Relaxed structures from a DFT study of F in place of O at the 180° domain wall on (11-20) in R3c LiNbO3

They can include metastable forms and reference structures, such as a clean host or a free molecule. Learned potentials proposed many of the starting structures, and made any amorphous part.

The defect with the wall at one place (FLi44Nb44O131, charge +1), relaxed in r2SCAN+rVV10:
220
Lattice="9.2254 2.9541 0 -9.2254 5.9081 0 4.6119 1.4767 28.1051" pbc="T T T"
O -1.562 2.263 0.291
O 3.054 4.899 0.338
O -6.174 5.217 0.291
O -1.558 7.854 0.338
O 3.148 2.048 0.625
O -1.465 5.002 0.625
Nb 4.097 3.543 1.243
Nb -0.516 6.497 1.244
Nb -2.811 3.52 1.302
Li 0.186 3.571 1.322
Li 7.061 3.584 1.295
Nb -7.424 6.475 1.302
Li -4.427 6.525 1.321
Li 2.447 6.538 1.294
O 5.474 4.985 1.955
O 0.862 7.938 1.954
O 5.449 2.273 2.211
O 0.836 5.227 2.21
O 0.873 1.93 2.263
O -3.74 4.884 2.263
O -1.425 3.401 2.824
O -6.038 6.355 2.824
O 3.186 3.764 2.928
O -1.427 6.718 2.928
O 7.779 3.511 3.168
O 3.165 6.467 3.168
Nb -0.533 2.046 3.827
Li 2.491 2.088 3.816
Nb -5.144 5 3.825
Li -2.121 5.041 3.816
Nb 1.77 4.997 3.831
Li 4.763 4.983 3.832
Li 0.149 7.938 3.831
Nb -2.843 7.951 3.831
O 0.883 3.488 4.5
O -3.73 6.442 4.502
O 0.869 0.77 4.737
O -3.745 3.724 4.735
O 5.507 3.39 4.843
O 0.893 6.345 4.842
O 3.196 4.884 5.405
O -1.416 7.838 5.406
O -1.421 2.268 5.477
O -6.035 5.222 5.478
O 3.181 2.02 5.727
O -1.432 4.975 5.727
Nb 1.764 0.577 6.38
Nb -2.855 3.536 6.382
Li 0.16 3.539 6.379
Nb 4.073 3.539 6.377
Li 7.075 3.546 6.376
Li -4.453 6.49 6.385
Nb -0.539 6.493 6.376
Li 2.466 6.498 6.377
O 5.503 4.971 7.057
O 0.89 7.926 7.058
O 5.491 2.246 7.305
O 0.879 5.201 7.301
O 0.883 1.918 7.387
O -3.731 4.871 7.389
O -1.424 3.404 7.958
O 3.196 3.733 8.041
O -6.038 6.355 7.962
O -1.418 6.689 8.042
O 7.801 3.502 8.287
O 3.189 6.453 8.286
Nb -0.536 2.067 8.922
Li 2.471 2.068 8.935
Nb -5.16 5.02 8.94
Li -2.145 5.021 8.937
Nb 1.769 5.004 8.936
Li 4.773 5.006 8.948
Nb -2.842 7.951 8.937
Li 0.163 7.96 8.954
O 0.886 3.489 9.612
O -3.729 6.443 9.617
O 10.101 3.733 9.878
O 5.488 6.689 9.879
O 5.521 3.394 9.955
O 0.897 6.345 9.95
O 3.209 4.868 10.501
O -1.402 7.828 10.503
O 7.796 5.227 10.599
O 3.18 8.162 10.606
O 3.18 2.016 10.833
O -1.436 4.977 10.839
Li 7.095 3.549 11.402
Li 2.43 6.464 11.435
Li 0.185 3.543 11.496
Nb 4.08 3.52 11.485
Li -4.411 6.507 11.528
Nb -0.54 6.479 11.497
Nb 6.4 6.459 11.496
Nb 1.781 9.429 11.502
O 5.484 4.984 12.186
O 0.868 7.937 12.179
O 5.472 2.246 12.433
O 0.858 5.214 12.425
O 0.897 1.923 12.534
O -3.705 4.889 12.544
O -1.411 3.405 13.069
O 3.142 3.758 13.12
O -6.012 6.365 13.077
O -1.489 6.707 13.132
O 7.77 3.553 13.331
O 3.126 6.458 13.318
Li 2.631 2.085 13.989
Nb 6.57 2.277 13.999
Li -2.09 5.044 13.982
Nb 4.092 7.886 13.978
Li 0.268 8.007 14.045
Nb 1.803 5.042 14.081
Li 4.758 5.019 14.059
Nb 8.815 5.111 14.099
O 0.828 3.535 14.765
F -3.789 6.5 14.766
O 5.351 3.379 14.995
O 9.926 3.73 15.039
O 0.753 6.368 14.993
O 5.324 6.716 15.023
O 3.095 4.872 15.589
O 7.651 5.181 15.649
O -1.575 7.794 15.609
O 3.068 8.145 15.634
O 2.957 2.121 15.942
O -1.655 5.077 15.927
Li 8.286 3.546 16.622
Li 3.669 6.51 16.618
Nb 6.625 6.553 16.598
Nb 2.031 9.479 16.577
Li 1.336 3.544 16.705
Nb 4.304 3.596 16.655
Li -3.264 6.54 16.661
Nb -0.308 6.541 16.652
O 5.26 5.091 17.269
O 0.64 8.039 17.267
O 9.885 4.839 17.534
O 5.273 7.809 17.525
O 5.234 2.232 17.582
O 0.619 5.181 17.58
O 2.917 3.734 18.134
O -1.691 6.683 18.14
O 7.549 6.329 18.241
O 2.929 9.275 18.244
O 7.552 3.621 18.488
O 2.941 6.574 18.483
Li 3.617 2.095 19.157
Nb 6.639 2.141 19.174
Li -0.989 5.048 19.164
Nb 2.025 5.1 19.179
Li 5.963 5.079 19.174
Nb 8.967 5.066 19.17
Li 1.346 8.039 19.169
Nb 4.348 8.025 19.175
O 0.63 3.625 19.823
O -3.986 6.58 19.824
O 5.233 3.386 20.052
O 0.621 6.341 20.051
O 9.839 3.723 20.162
O 5.227 6.68 20.156
O 7.534 5.199 20.723
O 2.924 8.152 20.724
O 2.94 4.872 20.789
O -1.675 7.824 20.79
O 2.924 2.147 21.045
O -1.688 5.102 21.046
Li 1.349 3.568 21.731
Nb 4.35 3.577 21.734
Li 8.274 3.588 21.716
Li -3.262 6.523 21.731
Nb -0.265 6.532 21.736
Li 3.663 6.541 21.719
Nb 6.661 6.539 21.723
Nb 2.047 9.495 21.724
O 5.242 5.095 22.378
O 0.631 8.047 22.379
O 9.849 4.852 22.631
O 5.235 7.807 22.63
O 5.234 2.234 22.691
O 0.621 5.188 22.69
O 2.923 3.73 23.254
O -1.689 6.684 23.255
O 7.556 6.35 23.369
O 2.943 9.304 23.37
O 7.546 3.629 23.6
O 2.933 6.583 23.6
Li 3.66 2.135 24.274
Li 5.936 5.035 24.291
Li -0.952 5.088 24.274
Nb 2.045 5.08 24.277
Nb 8.957 5.074 24.282
Nb -2.568 8.035 24.278
Li 1.324 7.988 24.292
Nb 4.345 8.028 24.281
O 0.651 3.608 24.934
O -3.961 6.562 24.934
O 5.244 3.352 25.172
O 0.631 6.306 25.173
O 9.852 3.719 25.281
O 5.24 6.673 25.28
O 7.553 5.187 25.839
O 2.941 8.141 25.84
O 2.984 4.845 25.89
O -1.629 7.799 25.89
O 12.181 5.088 26.148
O 7.569 8.042 26.148
Li 1.368 3.531 26.81
Li 8.247 3.549 26.782
Nb 11.24 3.599 26.805
Li -3.244 6.485 26.81
Li 3.633 6.503 26.782
Nb 6.627 6.553 26.805
Nb 4.332 3.571 26.864
Nb -0.28 6.525 26.865
O 5.283 5.067 27.477
O 0.67 8.021 27.477
O 5.379 2.217 27.763
O 9.993 4.853 27.811
O 0.766 5.171 27.764
O 5.381 7.806 27.811

The defect with the wall at one place (FLi44Nb44O131, charge +1), relaxed in r2SCAN+rVV10:
220
Lattice="9.2254 2.9541 0 -9.2254 5.9081 0 4.6119 1.4767 28.1051" pbc="T T T"
O -1.563 2.261 0.292
O 3.06 4.896 0.335
O -6.175 5.215 0.292
O -1.552 7.85 0.335
O 3.152 2.047 0.625
O -1.461 5.001 0.625
Nb -2.811 3.519 1.302
Nb 4.1 3.538 1.25
Li 0.188 3.569 1.324
Li 7.067 3.582 1.298
Nb -7.423 6.473 1.301
Li -4.424 6.523 1.323
Nb -0.514 6.492 1.251
Li 2.454 6.536 1.298
O 5.476 4.983 1.955
O 0.863 7.937 1.954
O 5.455 2.272 2.208
O 0.842 5.227 2.208
O 0.878 1.93 2.262
O -3.735 4.885 2.262
O -1.421 3.398 2.822
O -6.034 6.352 2.822
O 3.188 3.76 2.927
O -1.425 6.713 2.927
O 7.784 3.507 3.168
O 3.171 6.462 3.168
Nb -0.528 2.044 3.826
Nb 6.384 2.045 3.835
Li 2.492 2.083 3.816
Nb -5.14 4.998 3.825
Li -2.122 5.036 3.817
Nb 1.772 4.999 3.835
Li 4.767 4.987 3.833
Li 0.154 7.942 3.833
O 0.885 3.489 4.5
O -3.728 6.444 4.501
O 0.876 0.77 4.732
O -3.737 3.724 4.732
O 5.507 3.391 4.842
O 0.893 6.346 4.841
O 3.196 4.884 5.406
O -1.416 7.839 5.407
O -1.416 2.264 5.474
O -6.029 5.219 5.475
O 3.187 2.021 5.725
O -1.427 4.977 5.724
Nb 1.768 0.579 6.381
Nb -2.848 3.536 6.383
Li 0.159 3.535 6.381
Nb 4.073 3.54 6.38
Li 7.081 3.549 6.38
Li -4.453 6.487 6.385
Nb -0.539 6.494 6.379
Li 2.47 6.501 6.379
O 5.508 4.968 7.053
O 0.894 7.923 7.054
O 5.491 2.245 7.306
O 0.879 5.201 7.302
O 0.891 1.918 7.378
O -3.723 4.87 7.381
O -1.414 3.399 7.949
O 3.203 3.735 8.046
O -6.03 6.353 7.954
O -1.411 6.689 8.048
O 7.805 3.493 8.291
O 3.192 6.445 8.286
Nb 6.383 2.043 8.937
Nb -0.533 2.063 8.928
Li 2.479 2.064 8.938
Nb -5.154 5.016 8.939
Li -2.134 5.015 8.938
Nb 1.769 5.006 8.935
Li 4.789 5.007 8.943
Li 0.176 7.961 8.948
O 0.897 3.485 9.607
O -3.72 6.438 9.613
O 10.114 3.723 9.863
O 5.5 6.68 9.865
O 5.521 3.388 9.962
O 0.896 6.338 9.958
O 3.201 4.874 10.521
O -1.409 7.828 10.526
O 7.81 5.227 10.587
O 3.194 8.156 10.594
O 3.201 2.016 10.836
O -1.417 4.976 10.844
Li 7.101 3.58 11.401
Li 0.166 3.523 11.491
Nb 4.076 3.536 11.489
Nb 11.003 3.532 11.503
Li -4.439 6.485 11.523
Nb -0.538 6.491 11.503
Li 2.445 6.49 11.453
Nb 6.387 6.488 11.501
O 5.51 4.969 12.181
O 0.889 7.92 12.181
O 5.493 2.228 12.437
O 0.877 5.191 12.437
O 0.922 1.928 12.495
O -3.689 4.891 12.522
O -1.381 3.384 13.052
O -5.979 6.34 13.052
O 3.188 3.721 13.157
O -1.449 6.665 13.168
O 7.808 3.519 13.328
O 3.159 6.434 13.342
Li 2.542 2.003 14.03
Nb 6.561 2.238 13.968
Li -2.128 4.966 14.034
Nb 4.062 7.886 14.023
Nb 1.793 4.991 14.059
Li 4.817 5.011 14.092
Nb 8.768 5.082 14.105
Li 0.308 7.968 14.089
O 0.858 3.501 14.77
F -3.732 6.495 14.788
O 10.101 3.747 14.949
O 5.493 6.753 14.949
O 5.514 3.373 15.055
O 0.903 6.337 15.062
O 3.213 4.893 15.596
O -1.424 7.841 15.605
O 7.74 5.215 15.655
O 3.164 8.19 15.65
O 3.166 2.033 15.914
O -1.453 4.99 15.914
Nb 4.095 3.515 16.607
Li 7.083 3.569 16.584
Li -4.515 6.548 16.631
Nb -0.514 6.469 16.6
Li 2.495 6.53 16.558
Li 0.128 3.6 16.652
Nb 11.013 3.556 16.652
Nb 6.391 6.528 16.67
O 5.45 5.012 17.241
O 0.845 7.958 17.245
O 9.958 4.894 17.545
O 5.342 7.863 17.549
O 5.343 2.277 17.578
O 0.724 5.23 17.588
O 3.045 3.712 18.21
O 7.691 6.35 18.153
O -1.562 6.668 18.211
O 3.078 9.301 18.161
O 7.568 3.608 18.511
O 2.96 6.559 18.505
Li 3.652 2.079 19.192
Nb 6.621 2.12 19.153
Li -0.953 5.032 19.189
Li 5.909 5.023 19.219
Nb 2.006 5.082 19.154
Nb 8.921 5.072 19.209
Li 1.293 7.981 19.215
Nb 4.297 8.035 19.218
O 0.642 3.612 19.836
O -3.969 6.569 19.84
O 5.259 3.367 20.088
O 9.85 3.71 20.142
O 0.65 6.323 20.09
O 5.237 6.667 20.141
O 7.535 5.211 20.7
O 2.92 8.162 20.705
O 2.936 4.85 20.802
O -1.675 7.807 20.803
O 2.933 2.138 21.047
O -1.678 5.094 21.046
Li 1.351 3.604 21.734
Nb 4.338 3.596 21.739
Li 8.235 3.574 21.715
Nb 11.248 3.617 21.738
Li 3.625 6.524 21.717
Li -3.261 6.558 21.737
Nb -0.276 6.551 21.743
Nb 6.639 6.568 21.729
O 5.244 5.101 22.386
O 0.632 8.055 22.389
O 9.847 4.856 22.621
O 5.235 7.811 22.621
O 5.219 2.242 22.712
O 0.607 5.196 22.712
O 2.912 3.723 23.267
O -1.701 6.677 23.266
O 7.555 6.345 23.357
O 2.942 9.3 23.36
O 7.546 3.627 23.597
O 2.934 6.581 23.598
Li 3.667 2.136 24.269
Nb 6.649 2.129 24.277
Li 5.938 5.035 24.293
Li -0.947 5.088 24.269
Nb 2.038 5.082 24.276
Nb 8.949 5.072 24.292
Li 1.327 7.987 24.297
Nb 4.34 8.025 24.29
O 0.645 3.604 24.938
O -3.967 6.558 24.939
O 5.246 3.357 25.179
O 0.633 6.31 25.179
O 9.854 3.719 25.275
O 5.242 6.671 25.275
O 7.554 5.186 25.832
O 2.941 8.141 25.832
O 2.977 4.844 25.894
O -1.635 7.798 25.893
O 12.184 5.085 26.146
O 7.571 8.039 26.146
Li 1.369 3.535 26.81
Li 8.24 3.547 26.783
Nb 11.241 3.604 26.811
Li -3.243 6.489 26.811
Li 3.626 6.501 26.783
Nb 6.627 6.559 26.812
Nb 4.33 3.575 26.865
Nb -0.283 6.529 26.865
O 5.284 5.068 27.477
O 0.671 8.023 27.476
O 5.377 2.219 27.766
O 9.998 4.851 27.807
O 0.765 5.173 27.766
O 5.385 7.804 27.806
